Relaxed point defects in Ta4Pb3O13 (R3m)

Each is one defect in a periodic cell, named by the atoms that it adds and removes. Nearby atoms may have rearranged, and its site needn't be the most stable one. Unless it was free, the lattice is the bulk crystal's, which may come from another functional.

W in place of one Ta atom (O52Pb12Ta15W, charge -1, atomic moments summing to 1.8 μB), loosely relaxed in r2SCAN:
80
Lattice="0 8.6433 6.1063 7.4854 -4.3217 6.1063 7.4854 4.3217 -6.1063" pbc="T T T"
O 6.107 3.53 -2.591
O 8.871 3.525 -2.583
O 7.487 5.914 -2.587
O 7.494 1.674 -1.081
O 5.172 5.658 -1.083
O 9.757 5.672 -1.049
Pb 5.649 3.26 -0.156
Pb 9.332 3.278 -0.17
Pb 7.511 6.459 -0.187
Ta 7.431 0.033 0.022
O 7.487 4.332 0.348
O 1.402 0.806 1.15
O 8.933 0.785 1.144
O 6.128 0.787 1.155
O 13.579 0.816 1.16
O 3.749 4.874 1.155
O 11.213 4.878 1.18
O 5.131 7.294 1.166
O 9.825 7.294 1.176
O 7.48 11.363 1.169
O 3.738 0.579 2.747
O 11.231 0.581 2.71
O 2.375 2.952 2.719
O 5.113 2.957 2.749
O 9.851 2.955 2.735
O 12.601 2.962 2.706
O 7.478 7.06 2.706
O 6.109 9.438 2.739
O 8.854 9.44 2.705
Ta 1.906 1.073 3.019
Ta 9.35 1.079 3.018
Ta 13.103 1.093 3.03
Ta 3.769 4.296 3.021
Ta 11.221 4.317 3.041
Ta 5.617 7.563 3.026
Ta 9.346 7.567 3.046
Ta 7.489 10.801 3.027
W 5.61 1.083 3.073
O 6.115 -0.808 3.521
O 8.873 -0.801 3.526
O 7.501 1.591 3.521
O 2.364 5.685 3.519
O 5.126 5.683 3.524
O 9.842 5.686 3.516
O 12.6 5.69 3.535
O 3.738 8.073 3.516
O 11.224 8.079 3.516
O 7.492 -2.665 5.032
O 9.798 1.328 5.032
O 11.238 3.82 5.032
O 1.428 7.818 5.023
O 6.042 7.801 5.024
O 8.928 7.811 5.034
O 13.542 7.805 5.031
O 5.176 1.332 5.094
O 3.711 3.843 5.059
Pb 5.645 -1.053 5.916
Pb 9.335 -1.067 5.934
Pb 7.477 2.121 5.918
Pb 1.907 5.393 5.924
Pb 5.57 5.409 5.939
Pb 13.042 5.435 5.946
Pb 9.339 5.456 5.961
Pb 3.744 8.602 5.954
Pb 11.172 8.628 5.96
Ta 7.48 -4.315 6.104
Ta 3.747 2.16 6.107
Ta 11.221 2.164 6.105
O 7.501 -0.009 6.459
O 3.734 6.477 6.46
O 11.203 6.495 6.471
O 5.129 2.981 7.283
O 9.826 2.961 7.267
O 7.53 7.004 7.254
O 7.478 2.731 8.811
O 6.109 5.118 8.841
O 8.855 5.109 8.817
Ta 5.614 3.25 9.147
Ta 9.347 3.229 9.137
Ta 7.485 6.489 9.125

W in place of one Ta atom (O52Pb12Ta15W, charge -3), loosely relaxed in r2SCAN:
80
Lattice="0 8.6433 6.1063 7.4854 -4.3217 6.1063 7.4854 4.3217 -6.1063" pbc="T T T"
O 6.096 3.508 -2.587
O 8.852 3.528 -2.586
O 7.46 5.927 -2.534
O 7.469 1.662 -1.084
O 5.188 5.672 -1.071
O 9.765 5.668 -1.058
Pb 9.339 3.299 -0.173
Pb 7.475 6.461 -0.189
Pb 5.645 3.208 -0.076
Ta 14.954 0.011 -0.01
Ta 7.443 0.058 0.073
O 7.48 4.328 0.365
O 9.035 0.717 1.131
O 1.364 0.837 1.141
O 3.698 4.888 1.144
O 13.571 0.762 1.189
O 6.18 0.858 1.226
O 11.202 4.853 1.162
O 5.13 7.291 1.183
O 9.87 7.278 1.197
O 7.492 11.344 1.164
O 12.593 2.943 2.618
O 2.366 2.964 2.676
O 9.832 2.957 2.734
O 7.486 7.065 2.714
O 6.111 9.438 2.73
O 8.862 9.44 2.723
O 3.709 0.597 2.819
O 11.217 0.574 2.768
O 5.105 2.945 2.795
Ta 1.873 1.089 3.008
Ta 13.079 1.053 3.046
Ta 3.759 4.326 3.008
Ta 11.22 4.312 3.025
Ta 5.631 7.57 3.045
Ta 7.494 10.8 3.024
Ta 7.44 -2.118 3.058
W 5.559 1.093 3.11
Ta 9.307 1.093 3.058
Ta 9.361 7.567 3.054
O 6.09 -0.783 3.463
O 8.843 -0.791 3.544
O 7.474 1.583 3.495
O 5.131 5.686 3.511
O 9.845 5.68 3.521
O 12.605 5.683 3.502
O 3.746 8.089 3.53
O 11.233 8.08 3.522
O 2.358 5.698 3.562
O 7.48 -2.68 5.029
O 9.782 1.342 5.047
O 3.743 3.81 5.021
O 11.289 3.812 4.995
O 1.453 7.803 5.039
O 6.029 7.799 5.047
O 8.93 7.81 5.033
O 13.573 7.761 5.004
O 5.285 1.242 5.206
Pb 1.871 5.412 5.879
Pb 13.036 5.457 5.928
Pb 3.726 8.6 5.917
Pb 9.369 -1.083 5.993
Pb 7.461 2.101 5.978
Pb 5.59 5.437 5.954
Pb 9.314 5.499 5.98
Pb 11.135 8.682 6.001
Pb 5.63 -1.032 6.082
Ta 3.737 2.166 6.065
Ta 11.222 2.169 6.094
O 7.548 -0.019 6.549
O 3.725 6.465 6.452
O 11.195 6.511 6.475
O 7.53 6.984 7.236
O 5.139 2.987 7.27
O 9.854 2.99 7.284
O 7.489 2.739 8.772
O 6.095 5.123 8.835
O 8.848 5.125 8.838
Ta 5.607 3.251 9.13
Ta 9.341 3.277 9.118

W in place of one Ta atom (O52Pb12Ta15W, atomic moments summing to 0.9 μB), loosely relaxed in r2SCAN:
80
Lattice="0 8.6433 6.1063 7.4854 -4.3217 6.1063 7.4854 4.3217 -6.1063" pbc="T T T"
Ta 7.487 4.323 -6.1
O 6.115 3.539 -2.593
O 8.882 3.534 -2.578
O 7.491 5.926 -2.605
O 7.491 1.671 -1.072
O 5.164 5.661 -1.09
O 9.794 5.656 -1.073
Pb 9.33 3.265 -0.165
Pb 5.643 3.252 -0.141
Pb 7.482 6.449 -0.106
Ta 7.455 0.019 0.02
O 7.485 4.321 0.366
O 1.424 0.793 1.17
O 6.093 0.786 1.171
O 8.884 0.812 1.163
O 13.584 0.815 1.165
O 3.752 4.876 1.155
O 11.222 4.876 1.173
O 5.14 7.29 1.16
O 9.832 7.294 1.163
O 7.489 11.361 1.172
O 3.796 0.614 2.75
O 11.215 0.574 2.698
O 2.39 2.949 2.724
O 5.121 2.958 2.715
O 12.587 2.952 2.704
O 7.482 7.063 2.681
O 6.116 9.444 2.738
O 8.861 9.443 2.709
O 9.834 2.955 2.751
Ta 1.85 1.102 3.043
Ta 9.361 1.079 3.029
Ta 13.086 1.085 3.033
Ta 3.781 4.307 3.022
Ta 11.219 4.322 3.04
Ta 5.619 7.573 3.027
Ta 9.349 7.569 3.04
Ta 7.496 10.804 3.035
W 5.599 1.068 3.058
O 6.112 -0.811 3.517
O 8.86 -0.789 3.536
O 7.428 1.561 3.481
O 2.372 5.686 3.509
O 5.136 5.688 3.525
O 9.842 5.691 3.511
O 12.6 5.687 3.535
O 3.742 8.074 3.507
O 11.227 8.075 3.511
O 7.497 -2.663 5.04
O 5.172 1.338 5.037
O 9.775 1.338 5.029
O 3.727 3.837 5.05
O 11.234 3.822 5.034
O 1.431 7.822 5.021
O 6.048 7.818 5.028
O 8.908 7.819 5.025
O 13.545 7.811 5.034
Pb 5.635 -1.072 5.931
Pb 9.328 -1.068 5.945
Pb 1.911 5.393 5.924
Pb 5.577 5.414 5.941
Pb 13.052 5.425 5.946
Pb 3.733 8.609 5.924
Pb 11.206 8.621 5.946
Pb 7.47 2.129 5.983
Pb 9.355 5.435 5.966
Ta 3.745 2.162 6.11
Ta 11.217 2.167 6.104
O 3.738 6.484 6.443
O 7.482 -0.004 6.465
O 11.211 6.493 6.459
O 5.151 2.961 7.272
O 9.822 2.963 7.261
O 7.53 7.016 7.264
O 7.481 2.725 8.802
O 6.112 5.112 8.843
O 8.859 5.108 8.814
Ta 5.616 3.244 9.145
Ta 9.348 3.228 9.137
Ta 7.489 6.476 9.135
